Relaxed structures from a DFT study of SiHBr2 adsorbed on Si-terminated TiSi(210) (axes b < c < a)

They can include metastable forms and reference structures, such as a clean host or a free molecule. Learned potentials proposed many of the starting structures, and made any amorphous part.

A slab (Br2HSi33Ti32), relaxed in rev-vdW-DF2 with the first 36 atoms held:
68
Lattice="10.9641 0 0 -4.5495 8.8918 0 0 0 25" pbc="T T F"
Si -0.157 1.901 6
Si 4.657 3.206 6
Si -2.432 6.347 6
Si 2.382 7.652 6
Ti 2.087 3.151 6.142
Ti 6.984 4.295 6.142
Ti -0.188 7.597 6.142
Ti 4.709 8.741 6.142
Ti 1.447 0.019 6.636
Ti 6.344 1.162 6.636
Ti -0.828 4.465 6.636
Ti 4.069 5.608 6.636
Si 3.774 1.107 6.778
Si 8.588 2.413 6.778
Si 1.499 5.553 6.778
Si 6.313 6.859 6.778
Si 8.401 0.67 8.426
Si 2.251 1.975 8.426
Si 6.126 5.116 8.426
Si -0.024 6.421 8.426
Ti -0.319 1.92 8.568
Ti 4.578 3.064 8.568
Ti -2.594 6.366 8.568
Ti 2.303 7.51 8.568
Ti 7.73 3.234 9.062
Ti 1.663 4.377 9.062
Ti 5.455 7.68 9.062
Ti -0.612 8.823 9.062
Si 6.182 1.181 9.204
Si -0.907 4.322 9.204
Si 3.907 5.627 9.204
Si -3.182 8.768 9.204
Si -0.155 0.744 10.852
Si 3.72 3.885 10.852
Si -2.43 5.19 10.852
Si 1.445 8.331 10.852
Ti 8.235 0.704 11.024
Ti 2.166 1.828 11.033
Ti 5.959 5.132 11.047
Ti -0.104 6.277 11.026
Ti 5.33 2.013 11.513
Ti -0.744 3.148 11.507
Ti 3.049 6.444 11.487
Ti -3.01 7.583 11.495
Si 1.516 4.354 11.617
Si -0.756 8.807 11.615
Si 7.635 3.131 11.695
Si 5.367 7.564 11.652
Ti 1.295 8.389 13.346
Ti -0.242 0.644 13.355
Ti 3.587 3.951 13.35
Ti -2.488 5.119 13.358
Si 3.854 8.359 13.381
Si 1.312 2.748 13.518
Si 6.177 3.953 13.548
Si -0.96 7.19 13.504
Ti 2.934 0.842 13.76
Ti 0.657 5.29 13.753
Ti 5.575 6.404 13.939
Ti 7.892 1.888 13.974
Si 2.914 6.32 14.147
Si -3.178 7.662 14.145
Si 5.198 1.879 14.172
Si -0.914 3.259 14.158
Si 10.219 0.44 15.778
Br 7.997 1.224 16.529
Br 5.368 7.026 16.584
H -0.057 0.945 17.019

A slab (Br2HSi33Ti32), relaxed in rev-vdW-DF2 with the first 36 atoms held:
68
Lattice="10.9641 0 0 -4.5495 8.8918 0 0 0 25" pbc="T T F"
Si -0.157 1.901 6
Si 4.657 3.206 6
Si -2.432 6.347 6
Si 2.382 7.652 6
Ti 2.087 3.151 6.142
Ti 6.984 4.295 6.142
Ti -0.188 7.597 6.142
Ti 4.709 8.741 6.142
Ti 1.447 0.019 6.636
Ti 6.344 1.162 6.636
Ti -0.828 4.465 6.636
Ti 4.069 5.608 6.636
Si 3.774 1.107 6.778
Si 8.588 2.413 6.778
Si 1.499 5.553 6.778
Si 6.313 6.859 6.778
Si 8.401 0.67 8.426
Si 2.251 1.975 8.426
Si 6.126 5.116 8.426
Si -0.024 6.421 8.426
Ti -0.319 1.92 8.568
Ti 4.578 3.064 8.568
Ti -2.594 6.366 8.568
Ti 2.303 7.51 8.568
Ti 7.73 3.234 9.062
Ti 1.663 4.377 9.062
Ti 5.455 7.68 9.062
Ti -0.612 8.823 9.062
Si 6.182 1.181 9.204
Si -0.907 4.322 9.204
Si 3.907 5.627 9.204
Si -3.182 8.768 9.204
Si -0.155 0.744 10.852
Si 3.72 3.885 10.852
Si -2.43 5.19 10.852
Si 1.445 8.331 10.852
Ti 8.236 0.69 11.029
Ti 2.187 1.818 11.013
Ti 5.958 5.135 11.032
Ti -0.114 6.282 11.042
Ti 5.328 1.995 11.505
Ti -0.748 3.15 11.488
Ti 3.045 6.456 11.497
Ti -3.007 7.589 11.514
Si 7.624 3.131 11.623
Si 1.514 4.378 11.633
Si 5.353 7.574 11.621
Si -0.752 8.809 11.702
Ti -0.203 0.589 13.349
Si 1.274 2.669 13.335
Ti 3.588 3.891 13.34
Ti -2.459 5.044 13.352
Ti 1.348 8.337 13.366
Si 6.194 3.902 13.52
Si 3.923 8.363 13.515
Si -0.935 7.141 13.557
Ti 7.871 1.889 13.762
Ti 5.6 6.334 13.77
Ti 0.714 5.186 13.914
Ti 2.914 0.849 13.991
Si 2.986 6.296 14.149
Si 5.285 1.81 14.163
Si -0.922 3.123 14.166
Si -3.193 7.566 14.181
Si 2.647 3.908 15.629
H 1.134 4.419 15.748
Br 2.2 1.588 16.462
Br 3.45 4.779 17.573

A slab (Br2HSi33Ti32), relaxed in rev-vdW-DF2 with the first 36 atoms held:
68
Lattice="10.9641 0 0 -4.5495 8.8918 0 0 0 25" pbc="T T F"
Si -0.157 1.901 6
Si 4.657 3.206 6
Si -2.432 6.347 6
Si 2.382 7.652 6
Ti 2.087 3.151 6.142
Ti 6.984 4.295 6.142
Ti -0.188 7.597 6.142
Ti 4.709 8.741 6.142
Ti 1.447 0.019 6.636
Ti 6.344 1.162 6.636
Ti -0.828 4.465 6.636
Ti 4.069 5.608 6.636
Si 3.774 1.107 6.778
Si 8.588 2.413 6.778
Si 1.499 5.553 6.778
Si 6.313 6.859 6.778
Si 8.401 0.67 8.426
Si 2.251 1.975 8.426
Si 6.126 5.116 8.426
Si -0.024 6.421 8.426
Ti -0.319 1.92 8.568
Ti 4.578 3.064 8.568
Ti -2.594 6.366 8.568
Ti 2.303 7.51 8.568
Ti 7.73 3.234 9.062
Ti 1.663 4.377 9.062
Ti 5.455 7.68 9.062
Ti -0.612 8.823 9.062
Si 6.182 1.181 9.204
Si -0.907 4.322 9.204
Si 3.907 5.627 9.204
Si -3.182 8.768 9.204
Si -0.155 0.744 10.852
Si 3.72 3.885 10.852
Si -2.43 5.19 10.852
Si 1.445 8.331 10.852
Ti 8.236 0.707 11.026
Ti 2.167 1.829 11.037
Ti 5.957 5.132 11.044
Ti -0.104 6.278 11.028
Ti 5.329 2.014 11.518
Ti -0.745 3.148 11.502
Ti 3.05 6.441 11.482
Ti -3.005 7.581 11.491
Si 1.516 4.353 11.623
Si -0.755 8.811 11.621
Si 7.632 3.135 11.68
Si 5.375 7.561 11.655
Ti -0.226 0.658 13.335
Ti 3.59 3.95 13.355
Ti -2.491 5.121 13.357
Ti 1.303 8.387 13.353
Si 3.859 8.363 13.359
Si 1.315 2.751 13.534
Si 6.179 3.954 13.549
Si -0.966 7.194 13.508
Ti 2.946 0.848 13.775
Ti 0.654 5.295 13.758
Ti 7.913 1.88 13.921
Ti 5.563 6.417 13.964
Si 2.907 6.317 14.132
Si 5.233 1.87 14.202
Si -0.927 3.266 14.162
Si -3.184 7.67 14.157
Si 9.816 0.728 15.64
H 8.269 1.116 15.767
Br 5.091 7.261 16.514
Br -0.419 1.711 17.554

A slab (Br2HSi33Ti32), relaxed in rev-vdW-DF2 with the first 36 atoms held:
68
Lattice="10.9641 0 0 -4.5495 8.8918 0 0 0 25" pbc="T T F"
Si -0.157 1.901 6
Si 4.657 3.206 6
Si -2.432 6.347 6
Si 2.382 7.652 6
Ti 2.087 3.151 6.142
Ti 6.984 4.295 6.142
Ti -0.188 7.597 6.142
Ti 4.709 8.741 6.142
Ti 1.447 0.019 6.636
Ti 6.344 1.162 6.636
Ti -0.828 4.465 6.636
Ti 4.069 5.608 6.636
Si 3.774 1.107 6.778
Si 8.588 2.413 6.778
Si 1.499 5.553 6.778
Si 6.313 6.859 6.778
Si 8.401 0.67 8.426
Si 2.251 1.975 8.426
Si 6.126 5.116 8.426
Si -0.024 6.421 8.426
Ti -0.319 1.92 8.568
Ti 4.578 3.064 8.568
Ti -2.594 6.366 8.568
Ti 2.303 7.51 8.568
Ti 7.73 3.234 9.062
Ti 1.663 4.377 9.062
Ti 5.455 7.68 9.062
Ti -0.612 8.823 9.062
Si 6.182 1.181 9.204
Si -0.907 4.322 9.204
Si 3.907 5.627 9.204
Si -3.182 8.768 9.204
Si -0.155 0.744 10.852
Si 3.72 3.885 10.852
Si -2.43 5.19 10.852
Si 1.445 8.331 10.852
Ti 8.235 0.71 11.007
Ti 2.168 1.822 11.039
Ti 5.958 5.133 11.046
Ti -0.1 6.272 11.031
Ti 5.325 2.006 11.513
Ti -0.745 3.145 11.499
Ti 3.052 6.439 11.495
Ti -3.011 7.582 11.495
Si 1.517 4.349 11.622
Si 5.367 7.572 11.626
Si -0.757 8.797 11.623
Si 7.634 3.125 11.69
Si 3.845 8.37 13.333
Ti -0.215 0.626 13.389
Ti 3.581 3.948 13.354
Ti -2.482 5.101 13.354
Ti 1.296 8.378 13.35
Si 1.309 2.74 13.52
Si 6.176 3.934 13.542
Si -0.943 7.169 13.513
Ti 2.925 0.819 13.774
Ti 0.669 5.274 13.771
Ti 5.561 6.411 13.866
Ti 7.852 1.862 13.97
Si -0.933 3.229 14.146
Si 5.189 1.87 14.181
Si 2.944 6.324 14.197
Si -3.17 7.584 14.154
H -0.271 0.781 15.262
Si 5.492 8.273 15.658
Br 8.074 0.777 16.385
Br 6.529 8.118 17.688

A slab (Br2HSi33Ti32), relaxed in rev-vdW-DF2 with the first 36 atoms held:
68
Lattice="10.9641 0 0 -4.5495 8.8918 0 0 0 25" pbc="T T F"
Si -0.157 1.901 6
Si 4.657 3.206 6
Si -2.432 6.347 6
Si 2.382 7.652 6
Ti 2.087 3.151 6.142
Ti 6.984 4.295 6.142
Ti -0.188 7.597 6.142
Ti 4.709 8.741 6.142
Ti 1.447 0.019 6.636
Ti 6.344 1.162 6.636
Ti -0.828 4.465 6.636
Ti 4.069 5.608 6.636
Si 3.774 1.107 6.778
Si 8.588 2.413 6.778
Si 1.499 5.553 6.778
Si 6.313 6.859 6.778
Si 8.401 0.67 8.426
Si 2.251 1.975 8.426
Si 6.126 5.116 8.426
Si -0.024 6.421 8.426
Ti -0.319 1.92 8.568
Ti 4.578 3.064 8.568
Ti -2.594 6.366 8.568
Ti 2.303 7.51 8.568
Ti 7.73 3.234 9.062
Ti 1.663 4.377 9.062
Ti 5.455 7.68 9.062
Ti -0.612 8.823 9.062
Si 6.182 1.181 9.204
Si -0.907 4.322 9.204
Si 3.907 5.627 9.204
Si -3.182 8.768 9.204
Si -0.155 0.744 10.852
Si 3.72 3.885 10.852
Si -2.43 5.19 10.852
Si 1.445 8.331 10.852
Ti 8.23 0.691 11.03
Ti 2.175 1.83 11.034
Ti 5.962 5.137 11.043
Ti -0.107 6.268 11.026
Ti 5.326 1.997 11.509
Ti -0.725 3.137 11.45
Ti 3.047 6.458 11.518
Ti -3.017 7.59 11.505
Si 5.351 7.582 11.633
Si -0.754 8.795 11.62
Si 7.637 3.119 11.669
Si 1.518 4.377 11.669
Ti -0.182 0.628 13.341
Ti 3.605 3.933 13.359
Ti -2.489 5.07 13.356
Ti 1.318 8.385 13.356
Si 1.353 2.718 13.504
Si 6.165 3.925 13.502
Si -0.953 7.168 13.486
Si 3.908 8.387 13.519
Ti 2.949 0.814 13.772
Ti 5.601 6.36 13.785
Ti 7.86 1.933 13.955
Si -0.894 3.115 14.006
Ti 0.653 5.253 13.957
Si 5.209 1.861 14.183
Si 2.974 6.305 14.198
Si -3.186 7.637 14.173
Si -2.365 4.859 15.831
Br 7.983 2.584 16.607
Br -0.026 5.187 16.58
H 8.017 5.505 17.065
